Relaxed structures: Cmcm YGe(010) on Im-3m W(110)

4 cells of YGe(010) on 9 of W(110), with [001] along [1-12]; the film is strained by −1.9% and −4.0% in the plane and +1.2% along its normal. The learned potential PET-MAD placed the film on the substrate, for up to three pairs of terminations. DFT then relaxed up to 6 Å on each side of the interface, with the rest of the substrate held and the rest of the film rigid, and the same atoms of each slab alone.

The interface (24 Ge, 54 W and 24 Y atoms), relaxed in r2SCAN+rVV10:
102
Lattice="0 7.7376 0 -8.2069 0 0 0 0 40.96" pbc="T T F"
W -7.294 1.292 6.721
W -4.559 1.292 6.721
W -1.823 1.292 6.721
W -8.206 3.872 6.721
W -5.47 3.872 6.721
W -2.735 3.872 6.721
W -6.382 6.451 6.721
W -3.647 6.451 6.721
W -0.911 6.451 6.721
W -8.206 0.001 8.873
W -5.47 0.001 8.873
W -2.734 0.001 8.873
W -6.382 2.58 8.873
W -3.646 2.58 8.873
W -0.911 2.58 8.873
W -7.294 5.16 8.873
W -4.558 5.16 8.873
W -1.823 5.16 8.873
W -7.295 1.29 11.101
W -4.559 1.29 11.101
W -1.824 1.29 11.101
W -5.471 3.869 11.101
W -2.736 3.869 11.101
W 0 3.869 11.101
W -6.383 6.448 11.101
W -3.647 6.448 11.101
W -0.912 6.448 11.101
W -8.204 0.001 13.334
W -5.472 0 13.332
W -6.377 2.578 13.334
W -3.648 2.576 13.335
W -0.908 2.577 13.328
W -7.296 5.162 13.335
W -4.566 5.16 13.334
W -1.829 5.161 13.328
W -2.74 7.737 13.334
W -8.204 3.887 15.543
W -2.74 3.852 15.543
W -7.282 1.29 15.565
W -4.555 1.289 15.596
W -1.828 1.29 15.562
W -5.472 3.869 15.566
W -6.39 6.45 15.596
W -3.662 6.449 15.565
W -0.91 6.448 15.562
W -0.895 2.616 17.727
W -1.843 5.122 17.727
W -0.029 0.008 17.767
W -3.671 2.514 17.83
W -6.426 2.587 17.752
W -7.274 5.225 17.829
W -4.519 5.153 17.752
W -2.709 7.731 17.767
W -5.473 0.001 17.917
Ge -1.62 1.567 19.875
Ge -1.123 6.176 19.875
Ge -5.292 2.043 19.986
Ge -5.656 5.699 19.985
Y -7.749 3.719 20.455
Y -3.199 4.024 20.455
Y -7.298 0.181 20.648
Y -3.651 7.562 20.648
Y -1.396 1.923 22.939
Y -1.347 5.821 22.939
Y -5.456 1.986 22.954
Y -5.495 5.757 22.954
Ge -7.513 0.007 23.607
Ge -7.554 3.852 23.562
Ge -3.396 3.892 23.563
Ge -3.438 7.736 23.606
Ge -7.527 1.938 25.374
Ge -3.424 1.938 25.374
Ge -7.527 5.806 25.374
Ge -3.424 5.806 25.374
Y -5.475 0.003 25.992
Y -1.372 0.003 25.992
Y -5.475 3.872 25.992
Y -1.372 3.872 25.992
Y -7.527 1.937 28.369
Y -3.423 1.937 28.369
Y -7.527 5.806 28.369
Y -3.423 5.806 28.369
Ge -5.475 0.002 28.988
Ge -1.371 0.002 28.988
Ge -5.475 3.871 28.988
Ge -1.371 3.871 28.988
Ge -5.475 1.938 30.746
Ge -1.371 1.938 30.746
Ge -5.475 5.806 30.746
Ge -1.371 5.806 30.746
Y -7.525 0.001 31.417
Y -3.422 0.001 31.417
Y -7.525 3.87 31.417
Y -3.422 3.87 31.417
Y -5.471 1.941 34.042
Y -1.367 1.941 34.042
Y -5.471 5.81 34.042
Y -1.367 5.81 34.042
Ge -7.522 0.007 34.251
Ge -3.418 0.007 34.251
Ge -7.522 3.876 34.251
Ge -3.418 3.876 34.251

The strained slab of Cmcm YGe(010) alone (24 Ge and 24 Y atoms), relaxed in r2SCAN+rVV10:
48
Lattice="0 7.7376 0 -8.2069 0 0 0 0 28" pbc="T T F"
Ge -5.479 1.942 6.934
Ge -1.375 1.942 6.934
Ge -5.479 5.811 6.934
Ge -1.375 5.811 6.934
Y -7.531 0.007 7.103
Y -3.428 0.007 7.103
Y -7.531 3.876 7.103
Y -3.428 3.876 7.103
Y -5.48 1.939 9.732
Y -1.377 1.939 9.732
Y -5.48 5.808 9.732
Y -1.377 5.808 9.732
Ge -7.532 0.005 10.445
Ge -3.429 0.005 10.445
Ge -7.532 3.873 10.445
Ge -3.429 3.873 10.445
Ge -7.533 1.939 12.193
Ge -3.43 1.939 12.193
Ge -7.533 5.807 12.193
Ge -3.43 5.807 12.193
Y -5.481 0.004 12.811
Y -1.377 0.004 12.811
Y -5.481 3.873 12.811
Y -1.377 3.873 12.811
Y -7.533 1.938 15.188
Y -3.429 1.938 15.188
Y -7.533 5.807 15.188
Y -3.429 5.807 15.188
Ge -5.481 0.003 15.807
Ge -1.377 0.003 15.807
Ge -5.481 3.872 15.807
Ge -1.377 3.872 15.807
Ge -5.481 1.939 17.566
Ge -1.377 1.939 17.566
Ge -5.481 5.808 17.566
Ge -1.377 5.808 17.566
Y -7.531 0.002 18.236
Y -3.428 0.002 18.236
Y -7.531 3.871 18.236
Y -3.428 3.871 18.236
Y -5.477 1.942 20.862
Y -1.373 1.942 20.862
Y -5.477 5.811 20.862
Y -1.373 5.811 20.862
Ge -7.528 0.008 21.071
Ge -3.424 0.008 21.071
Ge -7.528 3.877 21.071
Ge -3.424 3.877 21.071

The interface (24 Ge, 54 W and 24 Y atoms), relaxed in r2SCAN+rVV10:
102
Lattice="0 7.7376 0 -8.2069 0 0 0 0 40.96" pbc="T T F"
W -7.294 1.292 6.655
W -4.559 1.292 6.655
W -1.823 1.292 6.655
W -8.206 3.872 6.655
W -5.47 3.872 6.655
W -2.735 3.872 6.655
W -6.382 6.451 6.655
W -3.647 6.451 6.655
W -0.911 6.451 6.655
W -8.206 0.001 8.806
W -5.47 0.001 8.806
W -2.734 0.001 8.806
W -6.382 2.58 8.806
W -3.646 2.58 8.806
W -0.911 2.58 8.806
W -7.294 5.16 8.806
W -4.558 5.16 8.806
W -1.823 5.16 8.806
W -7.295 1.29 11.034
W -4.559 1.29 11.034
W -1.824 1.29 11.034
W -5.471 3.869 11.034
W -2.736 3.869 11.034
W 0 3.869 11.034
W -6.383 6.448 11.034
W -3.647 6.448 11.034
W -0.912 6.448 11.034
W -5.472 0 13.264
W -2.733 -0.001 13.262
W -0.003 0 13.262
W -6.383 2.579 13.264
W -3.644 2.583 13.266
W -0.913 2.581 13.27
W -7.3 5.155 13.266
W -4.56 5.158 13.264
W -1.823 5.156 13.269
W -7.301 1.298 15.496
W -4.549 1.298 15.496
W -1.825 1.289 15.501
W -8.203 3.879 15.523
W -5.472 3.869 15.483
W -2.741 3.859 15.523
W -6.395 6.44 15.497
W -3.643 6.44 15.495
W -0.912 6.449 15.502
W -5.472 0 17.596
W -2.756 0.007 17.697
W -6.349 2.598 17.68
W -0.948 2.556 17.71
W -4.594 5.138 17.679
W -1.79 5.184 17.71
W -8.188 7.731 17.699
W -3.643 2.551 17.777
W -7.302 5.188 17.776
Ge -7.595 1.744 19.704
Ge -3.357 6.003 19.702
Y -5.477 0.005 20.523
Y -5.478 3.874 20.468
Y -1.375 3.873 20.483
Y -1.375 0.008 20.586
Ge -3.441 1.974 21.326
Ge -7.517 5.776 21.323
Ge -7.521 3.784 22.919
Ge -3.438 3.966 22.919
Ge -7.528 0.077 22.997
Ge -3.431 7.672 22.998
Y -5.432 1.942 23.615
Y -1.422 1.952 23.604
Y -5.527 5.808 23.615
Y -1.33 5.798 23.602
Y -7.531 0.006 25.983
Y -3.428 0.006 25.983
Y -7.531 3.875 25.983
Y -3.428 3.875 25.983
Ge -5.48 1.94 26.602
Ge -1.376 1.94 26.602
Ge -5.48 5.809 26.602
Ge -1.376 5.809 26.602
Ge -5.48 0.007 28.394
Ge -1.377 0.007 28.394
Ge -5.48 3.876 28.394
Ge -1.377 3.876 28.394
Y -7.532 1.941 29.012
Y -3.428 1.941 29.012
Y -7.532 5.81 29.012
Y -3.428 5.81 29.012
Y -5.477 0.006 31.378
Y -1.374 0.006 31.378
Y -5.477 3.875 31.378
Y -1.374 3.875 31.378
Ge -7.531 1.942 31.996
Ge -3.428 1.942 31.996
Ge -7.531 5.81 31.996
Ge -3.428 5.81 31.996
Ge -7.53 0.008 33.83
Ge -3.427 0.008 33.83
Ge -7.53 3.877 33.83
Ge -3.427 3.877 33.83
Y -5.479 1.945 34.348
Y -1.375 1.945 34.348
Y -5.479 5.813 34.348
Y -1.375 5.813 34.348

The strained slab of Cmcm YGe(010) alone (24 Ge and 24 Y atoms), relaxed in r2SCAN+rVV10:
48
Lattice="0 7.7376 0 -8.2069 0 0 0 0 26.88" pbc="T T F"
Y -5.485 0.006 6.616
Y -1.382 0.006 6.616
Y -5.485 3.874 6.616
Y -1.382 3.874 6.616
Ge -7.537 1.94 7.092
Ge -3.433 1.94 7.092
Ge -7.537 5.809 7.092
Ge -3.433 5.809 7.092
Ge -7.537 0.005 8.962
Ge -3.434 0.005 8.962
Ge -7.537 3.874 8.962
Ge -3.434 3.874 8.962
Y -5.486 1.94 9.542
Y -1.382 1.94 9.542
Y -5.486 5.808 9.542
Y -1.382 5.808 9.542
Y -7.538 0.004 11.924
Y -3.434 0.004 11.924
Y -7.538 3.873 11.924
Y -3.434 3.873 11.924
Ge -5.486 1.938 12.543
Ge -1.383 1.938 12.543
Ge -5.486 5.807 12.543
Ge -1.383 5.807 12.543
Ge -5.487 0.005 14.335
Ge -1.383 0.005 14.335
Ge -5.487 3.873 14.335
Ge -1.383 3.873 14.335
Y -7.538 1.939 14.953
Y -3.434 1.939 14.953
Y -7.538 5.807 14.953
Y -3.434 5.807 14.953
Y -5.484 0.004 17.32
Y -1.38 0.004 17.32
Y -5.484 3.873 17.32
Y -1.38 3.873 17.32
Ge -7.537 1.939 17.938
Ge -3.434 1.939 17.938
Ge -7.537 5.808 17.938
Ge -3.434 5.808 17.938
Ge -7.537 0.006 19.771
Ge -3.433 0.006 19.771
Ge -7.537 3.875 19.771
Ge -3.433 3.875 19.771
Y -5.485 1.942 20.289
Y -1.382 1.942 20.289
Y -5.485 5.811 20.289
Y -1.382 5.811 20.289
